Relaxed structures: amorphous SiO2/HfO2 with an oxide layer of 75% Sc and 25% Ce

Each slab has the added oxide between SiO2 below and HfO2 above. Learned potentials melted, quenched and relaxed it. DFT then relaxed only its middle, for up to 12 steps.

A slab (Ce2Hf24O109Sc6Si24), relaxed in r2SCAN:
165
Lattice="10.5 0 0 0 10.5 0 0 0 29" pbc="T T F"
O 10.41 6.859 5.448
O 7.79 6.24 5.457
O 4.939 6.402 5.509
O 6.233 4.165 5.683
O 9.533 4.225 5.788
O 2.525 7.428 5.832
O 0.733 9.463 5.819
O 2.498 0.951 5.997
Si 6.339 5.727 6.013
Si 9.263 5.832 6.04
O 10.414 1.648 6.104
O 7.831 2.153 6.079
O 5.089 1.95 6.241
Si 0.988 7.881 6.168
Si 1.001 0.464 6.445
Si 9.294 2.764 6.513
Si 6.422 2.822 6.55
Si 3.802 6.824 6.624
Si 3.625 1.691 6.909
O 2.949 3.075 7.396
O 6.349 5.993 7.619
O 4.55 7.909 7.59
O 3.467 5.588 7.658
O 9.305 6.053 7.664
O 0.857 7.606 7.77
O 1.061 4.887 8.007
O 0.977 0.293 8.051
O 3.947 0.714 8.143
O 9.174 3.035 8.137
O 6.599 3.22 8.137
O 7.126 8.416 8.094
Si 2.572 4.368 8.27
Si 5.906 7.375 8.325
Si 0.24 6.236 8.4
O 9.079 9.995 8.783
O 6.504 0.295 8.887
Si 7.905 3.385 9.114
Si 7.565 9.588 9.113
Si 0.068 10.352 9.316
Si 4.955 0.563 9.385
O 7.835 4.971 9.686
O 2.889 3.967 9.796
O 5.773 6.949 9.915
O 0.321 6.481 9.982
O 0.781 9.11 10.052
O 4.732 1.981 10.174
O 4.522 9.776 10.243
O 10.377 1.057 10.338
O 7.922 2.527 10.484
Si 6.83 5.792 10.63
O 7.504 9.053 10.648
Si 3.371 2.702 10.714
Si 0.966 7.727 10.848
O 2.29 1.572 10.976
O 5.745 4.778 11.21
O 2.525 7.478 11.215
Sc 4.344 8.199 11.228
Si 0.767 1.532 11.615
O 7.482 6.685 11.841
O 0.348 3.034 11.987
Si 7.895 2.539 12.146
O 3.776 3.412 12.132
O 0.005 7.752 12.134
Si 7.347 8.382 12.117
Si 5.325 3.76 12.395
O 6.271 2.479 12.515
O 5.783 8.435 12.633
O 8.358 4.011 12.709
O 0.717 0.425 12.783
O 8.592 1.332 12.9
O 8.297 8.9 13.258
Sc 10.472 4.287 13.413
O 5.329 4.652 13.75
Si 10.45 7.289 13.681
O 9.374 6.102 13.902
Sc 9.664 10.485 13.893
Sc 7.466 5.384 14.012
O 1.377 6.521 13.975
Sc 3.179 5.481 14.081
O 1.837 3.897 14.167
O 3.904 7.429 14.483
O 0.016 8.6 14.636
O 9.972 3.455 15.218
O 7.246 3.645 15.272
Ce 5.742 8.658 15.252
Ce 2.167 8.456 15.427
O 0.364 0.93 15.558
O 7.056 6.529 15.6
O 6.981 10.179 15.594
O 3.529 2.079 15.686
Hf 1.609 2.686 15.728
Sc 5.1 3.347 15.706
O 3.785 9.841 15.665
O 3.799 4.925 15.786
Si 8.613 3.289 16.074
O 8.614 1.898 16.92
O 2.183 7.054 17.099
O 5.557 1.74 17.195
O 1.876 4.049 17.285
O 8.599 4.442 17.277
O 1.573 9.504 17.314
Hf 3.792 0.616 17.408
O 5.148 6.925 17.427
Hf 0.09 0.429 17.548
O 5.426 4.336 17.498
Hf 6.91 5.789 17.507
O 5.457 9.655 17.516
O 8.896 9.751 17.483
O 1.892 1.498 17.565
Hf 7.144 0.393 17.656
Hf 3.473 5.639 17.711
O 7.322 7.292 18.705
O 10.407 1.948 18.894
O 0.008 7.28 18.878
Hf 1.754 8.242 18.933
O 3.766 1.972 19.041
Hf 1.807 3.038 19.012
Hf 5.499 3.004 19.04
Hf 8.919 3.317 19.038
Hf 5.194 8.329 19.007
O 7.236 1.955 19.121
Hf 8.968 8.451 19.06
O 3.592 9.732 19.242
O 3.495 7.158 19.283
O 3.498 4.474 19.407
O 7.1 4.569 19.431
O 7.096 9.765 19.447
O 0.114 4.361 19.507
O 0.15 9.796 19.453
O 1.847 3.356 21.092
O 5.345 3.355 21.092
O 8.846 3.355 21.094
O 1.844 8.605 21.094
O 5.346 8.606 21.096
O 8.846 8.606 21.096
O 1.847 0.631 21.288
O 5.349 0.63 21.288
O 8.846 0.629 21.293
O 1.85 5.881 21.286
O 5.346 5.88 21.289
O 8.847 5.879 21.292
Hf 0.098 4.767 21.577
Hf 3.597 4.766 21.577
Hf 7.095 4.767 21.577
Hf 0.097 10.016 21.58
Hf 3.597 10.018 21.577
Hf 7.096 10.016 21.582
Hf 1.848 2.103 22.675
Hf 5.347 2.101 22.676
Hf 8.847 2.102 22.677
Hf 1.848 7.351 22.676
Hf 5.346 7.351 22.678
Hf 8.848 7.351 22.678
O 0.098 3.393 23.047
O 3.597 3.395 23.049
O 7.093 3.393 23.048
O 3.593 8.645 23.047
O 0.098 0.954 23.103
O 3.598 0.955 23.102
O 7.096 0.954 23.107
O 0.1 6.201 23.102
O 3.598 6.204 23.105
O 7.095 6.205 23.102
O 0.097 8.641 23.05
O 7.096 8.644 23.053

A slab (Ce2Hf24O109Sc6Si24), relaxed in r2SCAN:
165
Lattice="10.5 0 0 0 10.5 0 0 0 29" pbc="T T F"
O 7.074 5.351 5.411
O 8.519 3.264 5.482
O 4.987 6.878 5.571
O 9.658 9.838 5.603
O 0.181 1.954 5.751
O 5.812 2.971 5.849
O 0.359 4.674 5.763
O 2.232 6.563 5.841
O 10.15 7.222 5.774
O 3.707 4.437 5.886
O 7.643 7.976 5.852
Si 7.146 3.866 6.08
Si 6.57 6.749 6.062
Si 9.993 3.36 6.174
Si 3.713 6.039 6.234
Si 0.732 6.16 6.343
Si 9.18 8.419 6.279
Si 0.029 0.477 6.402
O 3.584 1.677 6.494
Si 4.358 3.107 6.583
O 1.559 10.446 6.611
Si 2.772 0.63 7.453
O 6.54 6.491 7.65
O 7.267 3.893 7.704
O 9.779 0.637 7.847
O 9.819 3.483 7.785
O 3.912 6.239 7.838
O 9.44 8.628 7.898
O 0.684 6.24 7.973
O 3.672 9.899 8.054
O 4.418 3.445 8.153
O 2.139 1.494 8.681
Si 8.556 4.02 8.659
Si 5.299 6.483 8.662
Si 9.726 9.904 8.923
O 8.817 5.601 8.982
O 5.179 7.982 9.174
Si 10.379 5.989 9.333
Si 3.953 8.996 9.441
Si 4.57 3.951 9.652
O 5.491 5.303 9.736
O 0.625 10.058 9.71
O 2.633 8.179 9.921
Si 1.415 0.968 10.03
O 8.275 3.244 10.02
O 8.521 10.099 10.02
O 0.443 4.652 10.055
O 3.136 4.384 10.261
O 0.23 7.174 10.381
O 0.327 2.085 10.5
O 5.209 2.869 10.679
O 4.583 9.665 10.773
Si 1.637 7.66 11.106
O 2.469 0.795 11.179
Si 0.414 3.529 11.168
Si 8.209 3.134 11.623
Si 8.205 10.468 11.58
Si 2.883 4.818 11.809
O 2.385 6.354 11.846
O 8.155 1.571 11.93
O 6.662 10.209 12.107
Si 5.447 3.3 12.241
O 9.638 3.717 12.201
O 1.636 3.793 12.223
Si 5.299 9.307 12.181
O 6.968 3.928 12.27
O 1.296 8.713 12.257
O 4.26 4.41 12.614
O 5.934 7.84 12.616
O 9.159 9.829 12.652
Sc 2.207 0.091 12.964
O 5.365 2.144 13.332
O 4.191 9.747 13.288
O 0.683 1.437 13.771
Sc 10.236 8.655 13.917
O 8.427 7.528 13.992
Si 6.801 7.708 14.036
Sc 0.517 3.398 14.262
Ce 7.171 0.791 14.511
O 2.261 4.765 14.541
O 3.008 1.139 14.664
O 1.728 9.452 14.67
O 8.589 2.156 14.805
O 6.329 9.091 14.867
O 0.324 6.998 15.016
O 6.412 6.548 15.087
Ce 4.142 2.844 15.279
Hf 2.182 6.485 15.433
Hf 3.893 9.748 15.421
O 9.686 9.854 15.49
O 9.693 4.308 15.581
O 3.777 7.71 15.619
Hf 0.96 0.608 15.655
O 5.222 0.837 15.732
O 6.197 3.088 15.741
Sc 8.854 6.35 15.846
O 1.287 2.728 16.043
Hf 8.097 3.185 16.572
Sc 5.914 7.73 16.702
O 7.584 0.835 16.882
O 2.538 10.404 16.897
O 7.603 5.102 17.037
O 7.934 7.993 17.029
O 2.49 5.449 17.169
O 10.493 0.638 17.43
Hf 0.73 4.099 17.425
O 10.275 5.907 17.398
O 4.957 9.541 17.396
Hf 8.97 9.724 17.502
O 4.122 2.462 17.571
Hf 5.733 1.208 17.729
O 9.585 3.094 18.083
O 5.311 6.449 18.131
O 6.753 2.981 18.348
O 10.178 8.525 18.542
O 2.891 8.015 18.731
Hf 3.133 9.912 18.686
Hf 6.633 4.956 18.777
O 1.579 2.977 18.941
Hf 3.315 6.166 18.887
Hf 10.371 1.524 19.175
Hf 10.086 6.728 19.163
O 8.752 0.29 19.383
O 4.651 0.648 19.453
Sc 3.467 2.721 19.498
O 1.542 0.292 19.629
O 4.63 4.605 19.609
O 8.379 5.621 19.611
O 1.363 5.675 19.573
O 3.162 1.542 21.256
O 6.667 1.539 21.255
O 10.164 1.542 21.259
O 3.161 6.793 21.257
O 6.666 6.789 21.253
O 10.167 6.79 21.253
O 6.665 4.262 21.445
O 6.666 9.511 21.448
O 10.164 9.513 21.449
O 3.165 4.263 21.452
O 10.166 4.262 21.454
O 3.164 9.515 21.454
Hf 1.413 0.129 21.741
Hf 4.916 0.127 21.738
Hf 8.415 0.129 21.739
Hf 1.415 5.378 21.741
Hf 4.915 5.377 21.737
Hf 8.416 5.376 21.735
Hf 3.165 2.791 22.841
Hf 6.665 2.791 22.838
Hf 10.164 2.791 22.845
Hf 3.164 8.041 22.842
Hf 6.665 8.039 22.838
Hf 10.164 8.04 22.839
O 1.414 1.496 23.216
O 4.914 1.494 23.21
O 8.415 1.496 23.215
O 1.413 6.746 23.215
O 4.917 6.744 23.211
O 8.416 6.745 23.208
O 1.415 3.939 23.268
O 4.916 3.936 23.264
O 8.411 3.939 23.265
O 1.412 9.189 23.266
O 4.916 9.186 23.265
O 8.414 9.187 23.266

A slab (Ce2Hf24O109Sc6Si24), relaxed in r2SCAN:
165
Lattice="10.5 0 0 0 10.5 0 0 0 29" pbc="T T F"
O 1.726 0.815 5.279
O 8.563 4.352 5.333
O 8.873 7.211 5.412
O 9.904 9.843 5.4
O 4.494 1.259 5.478
O 7.326 1.817 5.603
O 9.898 2.016 5.637
O 2.766 3.223 5.66
Si 0.227 0.651 5.941
O 5.592 3.574 5.884
O 6.58 5.995 5.941
Si 2.967 1.622 5.971
Si 8.563 2.838 6.019
Si 8.208 5.837 5.989
Si 5.797 2.002 6.146
O 1.761 5.754 6.165
Si 9.53 8.482 6.228
Si 2.728 4.519 6.614
Si 5.654 4.928 6.75
O 0.451 7.987 6.782
O 4.114 5.325 6.875
Si 1.43 6.865 7.316
O 8.553 8.902 7.441
O 0.432 0.506 7.557
O 2.876 1.287 7.566
O 8.455 3.114 7.632
O 8.64 5.703 7.56
O 5.712 1.647 7.717
O 2.737 7.598 7.946
O 2.188 3.916 8.029
O 6.353 4.644 8.196
Si 7.969 4.474 8.406
Si 1.719 0.686 8.541
O 0.811 6.047 8.568
Si 8.082 9.222 8.939
O 6.681 10.021 8.859
Si 5.949 0.925 9.115
O 2.085 9.767 9.206
Si 1.829 4.931 9.26
Si 2.718 8.306 9.451
O 1.378 1.598 9.839
O 7.995 7.84 9.764
O 9.07 10.219 9.788
O 8.409 4.517 9.93
O 4.241 8.271 9.916
O 4.673 0.511 10.049
O 6.782 2.034 9.966
O 3.194 5.413 9.961
O 0.829 4.201 10.28
Sc 4.585 6.617 10.797
O 1.884 7.666 10.781
Si 1.383 1.336 11.436
Si 7.782 7.59 11.361
Si 9.085 10.449 11.386
Si 8.445 4.665 11.537
Si 6.88 2.169 11.578
O 6.252 7.265 11.598
Si 4.444 0.463 11.652
O 0.098 0.38 11.83
O 2.835 0.76 11.887
O 8.055 1.084 11.944
Si 0.774 4.154 11.875
O 8.558 6.25 11.871
O 7.203 3.703 12.033
O 8.559 8.968 12.023
O 5.384 1.81 12.148
O 1.39 2.713 12.317
O 9.717 4.031 12.279
Si 2.024 7.025 12.302
O 1.472 5.468 12.479
O 3.654 6.888 12.623
O 4.706 10.036 12.92
O 1.248 7.846 13.437
O 6.894 7.479 14.261
Ce 3.968 1.407 14.368
Hf 4.838 7.027 14.442
Ce 8.84 8.933 14.562
O 4.27 3.313 14.732
O 7.51 10.387 14.755
O 5.653 5.461 15.303
Sc 1.213 7.148 15.303
O 9.618 6.981 15.418
O 10.482 10.18 15.386
O 3.109 6.63 15.468
O 2.441 0.826 15.809
O 5.595 1.46 15.816
Sc 7.543 6.402 15.824
O 4.838 8.489 15.876
Hf 5.714 3.527 16.215
Sc 6.21 9.959 16.173
Si 1.294 10.254 16.279
O 7.682 4.431 16.356
O 1.884 8.731 16.369
O 7.662 8.457 16.499
Hf 3.545 7.938 17.445
O 4.403 3.309 17.72
O 4.61 6.197 17.818
O 1.194 0.175 17.856
O 1.959 6.555 18.013
O 3.959 10 17.952
O 6.847 2.842 18.091
O 1.83 3.124 18.14
O 7.383 6.468 18.127
Sc 2.9 1.361 18.233
O 9.426 2.858 18.163
O 6.707 10.203 18.175
Hf 8.201 4.516 18.317
O 9.239 10.124 18.261
Sc 3.071 4.794 18.419
Hf 8.075 8.454 18.454
Hf 8.251 1.292 18.717
O 9.905 5.079 19.205
O 9.791 7.993 19.318
O 4.448 8.097 19.432
Hf 5.652 6.431 19.542
Hf 0.453 3.067 19.563
Hf 0.731 6.625 19.623
Hf 5.253 9.999 19.595
Hf 0.353 10.074 19.622
O 4.361 1.361 19.683
Hf 5.495 3.017 19.654
O 4.462 4.772 19.928
O 1.703 1.267 20.04
O 7.019 4.672 20.012
O 9.695 1.302 20.082
O 1.743 4.802 20.114
O 6.876 8.326 20.07
O 1.651 8.451 20.103
O 6.884 1.343 20.174
O 0.517 3.056 21.738
O 5.767 3.056 21.744
O 0.515 6.558 21.74
O 5.765 6.559 21.745
O 0.515 10.056 21.739
O 5.764 10.057 21.745
O 3.046 3.057 21.938
O 8.294 3.058 21.942
O 3.044 6.557 21.939
O 8.292 6.56 21.942
O 3.043 10.058 21.939
O 8.292 10.058 21.942
Hf 1.932 1.308 22.222
Hf 7.181 1.308 22.23
Hf 1.933 4.806 22.223
Hf 7.183 4.808 22.228
Hf 1.931 8.307 22.223
Hf 7.179 8.309 22.232
Hf 4.518 3.056 23.328
Hf 9.77 3.057 23.326
Hf 4.516 6.556 23.329
Hf 9.768 6.558 23.326
Hf 4.515 10.057 23.329
Hf 9.768 10.057 23.326
O 0.563 1.308 23.694
O 5.812 1.307 23.701
O 0.564 4.805 23.694
O 5.812 4.807 23.699
O 0.563 8.308 23.697
O 5.811 8.307 23.704
O 3.37 1.308 23.752
O 8.623 1.308 23.755
O 3.372 4.807 23.753
O 8.624 4.81 23.754
O 3.37 8.307 23.751
O 8.623 8.309 23.755

A slab (Ce2Hf24O109Sc6Si24), relaxed in r2SCAN:
165
Lattice="10.5 0 0 0 10.5 0 0 0 29" pbc="T T F"
O 9.453 1.031 5.329
O 2.692 1.472 5.341
O 0.976 9.902 5.321
O 9.105 8.671 5.527
O 3.424 9.337 5.514
O 3.265 4.152 5.563
O 4.354 6.725 5.587
O 8.498 3.562 5.71
Si 9.963 10.041 5.84
Si 2.359 10.477 5.936
O 0.69 3.065 5.959
O 5.934 4.643 5.998
Si 9.647 2.476 6.123
Si 2.338 2.895 6.091
O 8.193 6.123 6.054
Si 4.397 5.188 6.202
Si 4.208 8.184 6.334
Si 7.524 4.675 6.438
O 5.645 8.907 6.612
Si 8.807 7.499 6.66
O 10.143 7.243 7.524
O 9.979 10.101 7.462
O 2.252 0.192 7.568
O 2.799 2.696 7.648
O 9.347 2.107 7.687
O 3.351 7.867 7.687
O 7.481 0.161 7.814
O 3.961 5.355 7.77
O 7.769 8.031 7.767
Si 6.704 9.219 7.797
O 7.533 4.379 8.025
Si 9.003 0.622 8.244
Si 2.952 1.328 8.512
Si 3.072 6.487 8.522
O 1.5 6.109 8.655
O 4.458 0.77 8.776
Si 0.008 6.699 8.985
O 5.928 9.306 9.285
O 9.384 5.609 9.363
Si 7.912 4.969 9.492
O 9.175 0.544 9.815
O 6.619 5.94 9.753
Si 5.558 0.339 9.872
O 2.064 1.391 9.873
O 3.949 6.606 9.935
O 6.782 1.338 10.142
O 0.022 7.775 10.151
O 2.773 9.438 10.366
Si 5.294 5.871 10.667
O 8.015 4.019 10.797
Si 1.922 0.165 10.978
Si 8.078 0.749 11
Sc 4.323 8.566 11.082
O 4.979 4.376 11.178
O 4.927 0.036 11.33
O 0.482 10.024 11.369
Si 0.272 8.419 11.625
O 7.638 9.944 11.778
O 5.437 6.936 11.852
O 8.689 1.833 12.029
Si 8.827 3.463 12.105
O 10.4 3.837 12.098
O 1.686 7.743 12.139
O 2.385 0.86 12.384
Si 5.01 3.778 12.717
O 9.659 8.152 12.72
O 5.896 2.4 12.892
Sc 4.279 0.983 13.021
O 3.571 3.059 12.953
O 4.026 8.64 13.098
Ce 1.368 3 13.421
Si 2.514 8.045 13.492
Sc 8.137 9.112 13.493
O 8.193 3.765 13.572
O 5.421 4.942 13.729
Hf 5.199 6.926 14.017
O 2.966 6.615 14.119
O 6.814 7.913 14.232
O 1.887 9.11 14.464
O 7.963 0.398 14.586
Ce 7.278 2.186 14.723
O 1.892 4.282 14.936
O 4.966 0.79 14.964
O 0.105 2.211 15.095
O 2.596 1.677 15.292
Si 4.115 1.756 15.945
O 4.935 3.145 16.035
Hf 2.659 5.687 16.029
O 4.606 6.77 15.989
Si 1.152 1.563 16.124
O 1.301 7.072 16.357
Sc 2.066 8.924 16.395
O 0.841 0.043 16.494
O 3.865 1.315 17.5
O 1.415 2.272 17.582
O 3.819 5.122 17.713
O 3.74 8.801 17.656
O 1.282 5.07 17.837
O 9.236 5.181 17.846
O 9.187 8.55 17.816
O 6.443 1.732 17.866
O 9.332 1.743 17.917
O 6.383 5.204 17.882
O 6.339 8.641 17.908
Hf 5.154 6.974 17.991
Hf 5.257 3.509 18.113
Hf 10.431 6.919 18.193
O 1.144 8.701 18.236
Hf 10.318 3.509 18.323
Sc 10.231 10.281 18.269
Sc 5.234 10.368 18.261
Hf 2.542 1.627 19.379
Hf 7.818 1.662 19.399
Hf 2.562 5.132 19.409
Hf 7.79 5.228 19.417
Hf 7.782 8.624 19.375
O 3.722 3.317 19.455
O 3.718 6.938 19.475
Hf 2.665 8.714 19.487
O 8.911 3.469 19.747
O 8.963 6.91 19.688
O 8.835 10.383 19.665
O 3.709 10.473 19.666
O 1.137 0.164 19.803
O 6.413 3.459 19.834
O 6.411 6.904 19.825
O 1.169 3.418 19.875
O 1.176 6.781 19.85
O 6.4 10.441 19.871
O 2.314 1.688 21.525
O 7.565 1.687 21.527
O 2.314 5.182 21.523
O 7.563 5.184 21.528
O 2.313 8.687 21.521
O 7.562 8.685 21.526
O 5.036 1.683 21.715
O 10.286 1.691 21.721
O 5.036 5.18 21.72
O 10.284 5.186 21.719
O 5.035 8.681 21.717
O 10.285 8.687 21.721
Hf 0.904 3.438 22.009
Hf 6.154 3.432 22.008
Hf 0.899 6.936 22.005
Hf 6.15 6.932 22.009
Hf 0.901 10.438 22.007
Hf 6.152 10.433 22.008
Hf 3.568 1.682 23.109
Hf 8.817 1.687 23.112
Hf 3.565 5.179 23.109
Hf 8.816 5.184 23.112
Hf 3.563 8.681 23.106
Hf 8.813 8.685 23.111
O 2.273 3.436 23.485
O 4.715 3.428 23.534
O 7.522 3.436 23.485
O 9.965 3.438 23.538
O 2.269 6.937 23.476
O 4.71 6.93 23.532
O 7.518 6.938 23.483
O 9.961 6.934 23.534
O 2.27 10.433 23.48
O 4.712 10.432 23.53
O 7.52 10.436 23.483
O 9.962 10.437 23.533

A slab (Ce2Hf24O109Sc6Si24), relaxed in r2SCAN:
165
Lattice="10.5 0 0 0 10.5 0 0 0 29" pbc="T T F"
O 9.097 1.572 5.424
O 8.231 4.339 5.512
O 7.171 6.848 5.514
O 8.261 9.441 5.569
O 0.413 10.182 5.813
Si 9.341 0.075 6.075
Si 8.939 3.014 6.216
O 5.529 4.785 6.184
Si 7.1 5.345 6.194
Si 7.196 8.347 6.202
O 5.653 8.899 6.22
O 3.192 10.084 6.165
O 5.599 0.946 6.398
O 2.897 3.779 6.637
O 10.487 3.394 6.727
Si 4.717 10.113 6.785
Si 1.708 10.411 6.797
O 1.726 1.472 7.235
O 7.702 2.66 7.239
Si 4.393 4.19 7.243
Si 1.526 3.075 7.301
Si 6.295 1.896 7.536
O 9.164 0.213 7.693
O 7.702 8.119 7.731
O 7.541 5.536 7.754
O 5.116 2.912 7.939
O 1.435 9.415 8.053
O 4.487 10.1 8.394
O 4.138 5.215 8.476
O 6.744 0.899 8.728
Si 7.386 6.855 8.698
O 1.603 3.578 8.834
Si 8.28 0.438 9.013
O 5.848 6.997 9.197
O 9.057 1.669 9.717
Si 1.489 9.6 9.685
Si 4.875 5.836 9.771
O 8.539 6.755 9.789
Si 4.42 10.085 10.009
O 0.936 0.583 10.115
O 8.143 9.784 10.153
O 2.975 9.409 10.279
Si 1.622 3.764 10.422
O 0.6 8.491 10.441
O 5.743 4.667 10.526
O 4.415 1.051 10.689
Si 10.277 1.51 10.75
O 5.613 9.28 10.71
O 3.892 6.504 10.841
O 0.236 3.09 10.94
O 1.658 5.278 10.938
O 2.849 3.008 11.101
Si 8.505 6.757 11.396
Si 7.085 9.427 11.382
O 8.027 5.242 11.788
Si 3.679 1.866 11.876
Si 6.586 4.423 11.871
Si 2.736 6.055 11.897
O 7.504 7.919 11.854
O 9.961 6.813 12.039
Si 0.528 8.048 12.012
O 9.764 1.236 12.231
O 7.17 2.954 12.184
O 1.952 7.377 12.498
O 7.095 10.418 12.636
O 2.777 0.898 12.814
O 4.729 2.569 12.879
Ce 9.301 3.408 13.008
O 0.109 9.148 13.045
O 5.928 5.134 13.174
O 3.245 5.325 13.21
Sc 6.445 1.556 13.661
O 0.554 3.926 13.753
Sc 9.711 0.117 14.034
Si 2.443 0.907 14.435
O 8.311 1.855 14.394
Sc 4.324 3.942 14.508
Si 6.769 5.66 14.531
O 0.861 0.935 14.641
O 7.429 7.094 14.563
O 7.961 4.533 14.672
O 2.855 2.406 15.037
O 3.188 10.119 15.114
Ce 2.166 6.775 15.212
O 5.861 2.688 15.321
O 5.512 5.461 15.533
Hf 1.171 3.59 15.637
O 2.811 4.896 15.602
O 9.39 9.542 15.701
O 6.174 9.703 15.701
O 0.428 5.692 15.807
Sc 7.689 8.45 15.961
O 9.968 2.6 16.224
Hf 7.94 3.07 16.157
O 3.867 7.437 16.411
Hf 4.455 9.47 16.54
O 7.157 1.567 17.331
O 8.963 4.553 17.407
O 6.466 7.507 17.43
O 1.258 7.652 17.372
Sc 0.058 9.479 17.383
O 1.417 0.637 17.544
O 4.272 0.77 17.452
O 6.566 4.174 17.54
O 4.059 4.085 17.554
Hf 5.176 5.882 17.577
O 1.186 4.007 17.686
O 9.12 7.822 17.7
Hf 5.239 2.478 17.828
Hf 10.332 5.994 17.864
Sc 0.016 2.078 18.173
O 9.447 0.222 18.396
O 3.696 9.181 18.579
Hf 2.724 0.575 19.022
O 3.67 6.087 18.953
Hf 7.762 0.847 19.134
Hf 2.64 4.112 19.088
Hf 7.636 7.583 19.101
Hf 2.423 7.716 19.091
Hf 7.866 4.286 19.151
O 3.757 2.376 19.304
O 8.951 2.583 19.329
O 1.159 5.947 19.499
O 6.374 5.93 19.492
O 8.968 5.987 19.461
O 6.901 9.48 19.497
O 1.325 2.381 19.639
O 6.383 2.472 19.591
O 1.284 9.403 19.58
O 2.404 0.695 21.225
O 7.656 0.703 21.232
O 2.406 4.199 21.227
O 7.656 4.193 21.232
O 2.405 7.697 21.23
O 7.655 7.697 21.231
O 5.128 0.699 21.421
O 10.377 0.697 21.421
O 5.128 4.196 21.425
O 10.378 4.199 21.423
O 5.129 7.697 21.426
O 10.377 7.698 21.424
Hf 0.992 2.448 21.707
Hf 6.245 2.447 21.717
Hf 0.993 5.949 21.713
Hf 6.242 5.946 21.715
Hf 0.993 9.448 21.711
Hf 6.242 9.449 21.712
Hf 3.656 0.696 22.811
Hf 8.908 0.697 22.815
Hf 3.656 4.195 22.813
Hf 8.908 4.196 22.816
Hf 3.657 7.696 22.814
Hf 8.907 7.697 22.815
O 2.362 2.448 23.18
O 4.803 2.445 23.239
O 10.056 2.446 23.236
O 7.613 2.45 23.195
O 2.362 5.948 23.188
O 4.804 5.946 23.239
O 7.613 5.949 23.188
O 10.054 5.947 23.239
O 4.803 9.447 23.236
O 10.054 9.447 23.239
O 2.362 9.451 23.186
O 7.613 9.451 23.186
